Relaxed structures: Pnma YScO3(100) on Pm-3m KHgF3(110)

2 cells of YScO3(100) on 3 of KHgF3(110), with [010] along [1-11]; the film is strained by +2.0% and −1.0% in the plane and −0.3% along its normal. The learned potential PET-MAD placed the film on the substrate, for up to three pairs of terminations. DFT then relaxed up to 6 Å on each side of the interface, with the rest of the substrate held and the rest of the film rigid, and the same atoms of each slab alone.

The interface (63 F, 21 Hg, 21 K, 84 O, 28 Sc and 28 Y atoms), relaxed in r2SCAN+rVV10:
245
Lattice="4.5102 6.3784 0 -9.0205 6.3784 0 0 0 53.76" pbc="T T F"
F -2.282 4.516 6.62
F 2.228 4.516 6.62
F -2.282 10.895 6.62
Hg -2.282 2.753 7.703
Hg -6.792 9.131 7.703
Hg -2.282 9.131 7.703
K -4.527 5.486 7.85
K -0.016 5.486 7.85
K -4.527 11.865 7.85
F -6.788 7.105 8.315
F -2.278 7.105 8.315
F 2.233 7.105 8.315
F -0.026 2.789 8.403
F -4.536 9.168 8.403
F -0.026 9.168 8.403
F -2.301 4.4 9.519
F 2.209 4.4 9.519
F -2.301 10.779 9.519
Hg -6.777 6.397 10.567
Hg -2.266 6.397 10.567
Hg 2.244 6.397 10.567
F -0.013 0.139 10.809
F -4.523 6.517 10.809
F -0.013 6.517 10.809
K -4.533 3.283 10.974
K -0.022 3.283 10.974
K -4.533 9.661 10.974
F -2.255 1.595 12.223
F -6.765 4.784 12.223
F -2.255 4.784 12.223
F 2.255 4.784 12.223
F -6.765 7.973 12.223
F -2.255 7.973 12.223
K 0 0 13.818
F -4.51 3.189 13.818
Hg -2.255 3.189 13.818
F 0 3.189 13.818
Hg 2.255 3.189 13.818
K -4.51 6.378 13.818
K 0 6.378 13.818
F -4.51 9.568 13.818
Hg -2.255 9.568 13.818
F -2.255 1.595 15.412
F -6.765 4.784 15.412
F -2.255 4.784 15.412
F 2.255 4.784 15.412
F -6.765 7.973 15.412
F -2.255 7.973 15.412
F 0 0 17.007
K -4.51 3.189 17.007
K 0 3.189 17.007
Hg -6.765 6.378 17.007
F -4.51 6.378 17.007
Hg -2.255 6.378 17.007
F 0 6.378 17.007
Hg 2.255 6.378 17.007
K -4.51 9.568 17.007
F -2.255 1.595 18.602
F -6.765 4.784 18.602
F -2.255 4.784 18.602
F 2.255 4.784 18.602
F -6.765 7.973 18.602
F -2.255 7.973 18.602
K 0 0 20.196
F -4.51 3.189 20.196
Hg -2.255 3.189 20.196
F 0 3.189 20.196
Hg 2.255 3.189 20.196
K -4.51 6.378 20.196
K 0 6.378 20.196
F -4.51 9.568 20.196
Hg -2.255 9.568 20.196
F -2.255 1.595 21.791
F -6.765 4.784 21.791
F -2.255 4.784 21.791
F 2.255 4.784 21.791
F -6.765 7.973 21.791
F -2.255 7.973 21.791
K -0.11 3.162 22.9
K -4.386 9.483 22.915
F 0.023 6.254 22.992
K -0.206 9.128 23.13
F -4.485 6.807 23.231
F -4.495 12.359 23.226
Hg 2.279 6.301 23.34
Hg -6.713 6.329 23.463
Hg -2.295 6.042 23.57
F -7.181 8.826 24.444
F -2.298 10.255 24.413
F 2.277 7.751 24.902
F -1.132 4.224 24.976
F -3.829 4.467 25.07
F -1.908 7.497 25.114
F -6.735 6.335 25.645
K 0.304 6.223 25.817
K 4.254 6.247 26.015
K -4.35 7.1 25.988
Hg -1.636 10.228 26.339
Hg 1.236 2.674 26.376
F 2.305 4.809 26.593
Hg -2.53 3.68 26.682
F -5.569 8.786 27.628
F -1.138 5.587 27.711
F 0.273 7.776 27.72
F -4.02 10.873 27.653
O -1.142 10.016 28.249
O 0.71 2.999 28.264
O -3.712 6.363 28.388
O 3.351 6.777 28.405
O -2.368 3.284 28.721
Y 2.931 4.471 28.8
O -6.763 6.433 29.048
Y -1.704 7.505 28.98
Sc 1.714 7.552 29.217
Sc -0.531 4.364 29.291
Sc -5.09 7.596 29.265
Sc -2.79 10.859 29.318
Y 0.473 1.155 29.648
Y -4.033 4.612 29.637
O 1.102 5.566 29.558
O -3.356 8.84 29.627
O -1.639 5.75 30.395
O -0.025 8.074 30.416
O -6.118 9.078 30.387
O -4.484 11.399 30.371
O -0.057 3.292 30.95
O -1.581 10.654 30.983
O -4.506 6.625 31.062
O 2.729 7.401 31.058
O -3.344 3.996 31.741
Y 0.483 6.133 31.754
O -7.919 7.203 31.823
Y -4.072 9.229 31.753
Sc 1.681 2.837 32.073
Sc -2.818 6.012 32.143
Sc 3.904 5.996 32.125
Sc -0.568 9.204 32.093
O 2.193 4.836 32.441
O -2.282 8.024 32.428
Y -1.637 2.741 32.48
Y -6.15 5.997 32.462
O -1.135 5.486 33.228
O 0.515 7.829 33.227
O -5.688 8.62 33.207
O -4.032 10.972 33.217
O 0.503 3.021 33.856
O -4.008 6.21 33.856
O 3.361 7.06 33.855
O -1.149 10.249 33.855
O -2.299 3.239 34.629
Y 2.872 4.365 34.607
O -6.809 6.428 34.629
Y -1.639 7.554 34.607
Sc -0.586 4.421 34.956
Sc -5.097 7.611 34.956
Sc 1.67 7.611 34.956
Sc -2.84 10.8 34.956
Y 0.469 1.291 35.302
Y -4.042 4.48 35.302
O 1.126 5.604 35.283
O -3.385 8.793 35.283
O -1.678 5.825 36.052
O -0.021 8.163 36.054
O -6.188 9.015 36.052
O -4.531 11.353 36.054
O -0.024 3.381 36.706
O -4.534 6.57 36.706
O 2.834 7.421 36.707
O -1.676 10.61 36.707
O -3.384 4.012 37.476
Y 0.466 6.074 37.458
O -7.895 7.201 37.476
Y -4.045 9.264 37.458
Sc 1.669 2.83 37.802
Sc -2.842 6.019 37.802
Sc 3.924 6.017 37.803
Sc -0.586 9.206 37.803
O 2.211 4.835 38.131
O -2.299 8.024 38.131
Y -1.639 2.77 38.152
Y -6.149 5.959 38.152
O -1.151 5.47 38.906
O 0.506 7.804 38.901
O -5.662 8.659 38.906
O -4.005 10.993 38.901
O 0.503 3.021 39.554
O -4.008 6.21 39.554
O 3.361 7.06 39.553
O -1.149 10.249 39.553
O -2.299 3.239 40.326
Y 2.872 4.365 40.305
O -6.809 6.428 40.326
Y -1.639 7.554 40.305
Sc -0.586 4.421 40.654
Sc -5.097 7.611 40.654
Sc 1.67 7.611 40.654
Sc -2.84 10.8 40.654
Y 0.469 1.291 40.999
Y -4.042 4.48 40.999
O 1.126 5.604 40.981
O -3.385 8.793 40.981
O -1.678 5.825 41.749
O -6.188 9.015 41.749
O -0.021 8.163 41.752
O -4.531 11.353 41.752
O -0.006 3.371 42.363
O -4.516 6.56 42.363
O 2.859 7.418 42.361
O -1.651 10.607 42.361
Y 0.466 6.069 43.124
Y -4.044 9.258 43.124
O -3.401 4.022 43.258
O -7.912 7.212 43.258
Sc 1.656 2.861 43.503
Sc 3.889 6.017 43.501
Sc -2.854 6.051 43.503
Sc -0.622 9.207 43.501
Y -1.595 2.743 43.861
O 2.2 4.845 43.867
Y -6.105 5.933 43.861
O -2.311 8.034 43.867
O -1.147 5.417 44.521
O 0.549 7.808 44.518
O -5.657 8.606 44.521
O -3.962 10.997 44.518
O 0.417 3.072 45.195
O -4.093 6.261 45.195
O 3.277 7.118 45.192
O -1.233 10.307 45.192
O -2.147 3.136 46.101
Y 2.716 4.478 46.143
O -6.658 6.325 46.101
Y -1.794 7.667 46.143
Sc -0.674 4.629 46.276
Sc 1.446 7.626 46.274
Sc -5.184 7.818 46.276
Sc -3.064 10.815 46.274
Y 0.625 1.172 46.435
Y -3.886 4.362 46.435
O 1.023 5.677 46.71
O -3.487 8.866 46.71
O -2.146 5.699 47.125
O -0.056 8.655 47.124
O -6.657 8.888 47.125
O -4.566 11.844 47.124

The strained slab of Pnma YScO3(100) alone (84 O, 28 Sc and 28 Y atoms), relaxed in r2SCAN+rVV10:
140
Lattice="4.5102 6.3784 0 -9.0205 6.3784 0 0 0 32" pbc="T T F"
O 0.946 3.142 6.683
O -3.564 6.331 6.683
O 3.37 6.57 6.683
O -1.14 9.759 6.683
O -2.221 3.168 7.091
O -6.731 6.357 7.091
Y 2.69 4.479 7.363
Y -1.82 7.668 7.363
Sc -0.523 4.211 7.529
Sc -5.033 7.4 7.529
Sc 1.871 7.598 7.529
Sc -2.639 10.787 7.529
Y 0.597 1.175 7.67
Y -3.914 4.365 7.67
O 0.946 5.712 7.688
O -3.564 8.901 7.688
O -1.607 5.763 8.604
O 0.047 8.103 8.603
O -6.117 8.952 8.604
O -4.463 11.293 8.603
O -0.043 3.419 9.283
O -4.553 6.608 9.283
O 2.776 7.407 9.283
O -1.734 10.597 9.283
O -3.385 3.991 9.938
Y 0.409 6.093 9.938
O -7.895 7.18 9.938
Y -4.101 9.282 9.938
Sc 1.666 2.787 10.299
Sc -2.844 5.976 10.299
Sc 3.944 6.008 10.301
Sc -0.566 9.197 10.301
O 2.214 4.816 10.524
O -2.296 8.005 10.524
Y -1.655 2.766 10.687
Y -6.165 5.955 10.687
O -1.182 5.468 11.437
O 0.468 7.798 11.436
O -5.692 8.657 11.437
O -4.042 10.988 11.436
O 0.488 3.011 12.053
O -4.022 6.2 12.053
O 3.346 7.05 12.052
O -1.164 10.24 12.052
O -2.314 3.23 12.825
Y 2.857 4.356 12.804
O -6.824 6.419 12.825
Y -1.653 7.545 12.804
Sc -0.601 4.412 13.153
Sc -5.111 7.601 13.153
Sc 1.656 7.601 13.153
Sc -2.854 10.79 13.153
Y 0.454 1.281 13.498
Y -4.056 4.47 13.498
O 1.111 5.595 13.48
O -3.399 8.784 13.48
O -1.692 5.816 14.248
O -6.203 9.005 14.248
O -0.036 8.154 14.251
O -4.546 11.343 14.251
O -0.038 3.371 14.902
O -4.549 6.56 14.902
O 2.82 7.411 14.904
O -1.691 10.6 14.904
O -3.399 4.002 15.673
Y 0.451 6.065 15.655
O -7.909 7.191 15.673
Y -4.059 9.254 15.655
Sc 1.654 2.821 15.998
Sc -2.856 6.01 15.998
Sc 3.909 6.008 15.999
Sc -0.601 9.197 15.999
Y -1.654 2.76 16.348
O 2.196 4.826 16.327
Y -6.164 5.95 16.348
O -2.314 8.015 16.327
O -1.166 5.46 17.102
O 0.491 7.795 17.098
O -5.676 8.649 17.102
O -4.019 10.984 17.098
O 3.346 7.05 17.749
O -1.164 10.24 17.749
O 0.488 3.011 17.75
O -4.022 6.2 17.75
O -2.314 3.23 18.523
Y 2.857 4.356 18.501
O -6.824 6.419 18.523
Y -1.653 7.545 18.501
Sc -0.601 4.412 18.85
Sc -5.111 7.601 18.85
Sc 1.656 7.601 18.851
Sc -2.854 10.79 18.851
Y 0.454 1.281 19.196
Y -4.056 4.47 19.196
O 1.111 5.595 19.177
O -3.399 8.784 19.177
O -1.692 5.816 19.946
O -0.036 8.154 19.948
O -6.203 9.005 19.946
O -4.546 11.343 19.948
O -0.021 3.361 20.56
O -4.531 6.551 20.56
O 2.845 7.408 20.557
O -1.666 10.597 20.557
Y 0.451 6.06 21.321
Y -4.059 9.249 21.321
O -3.416 4.013 21.455
O -7.926 7.202 21.455
Sc 1.641 2.852 21.7
Sc -2.869 6.041 21.7
Sc 3.874 6.008 21.698
Sc -0.636 9.197 21.698
Y -1.609 2.734 22.057
O 2.185 4.836 22.063
Y -6.12 5.923 22.057
O -2.325 8.025 22.063
O -1.161 5.407 22.718
O 0.534 7.798 22.715
O -5.672 8.597 22.718
O -3.976 10.988 22.715
O 0.403 3.062 23.391
O -4.108 6.252 23.391
O 3.262 7.109 23.388
O -1.248 10.298 23.388
O -2.162 3.126 24.297
Y 2.701 4.468 24.339
O -6.672 6.315 24.297
Y -1.809 7.657 24.339
Sc -0.689 4.62 24.473
Sc 1.431 7.616 24.471
Sc -5.199 7.809 24.473
Sc -3.079 10.806 24.471
Y 0.61 1.163 24.632
Y -3.9 4.352 24.632
O 1.008 5.667 24.907
O -3.502 8.857 24.907
O -2.161 5.689 25.321
O -0.07 8.645 25.32
O -6.671 8.878 25.321
O -4.581 11.835 25.32
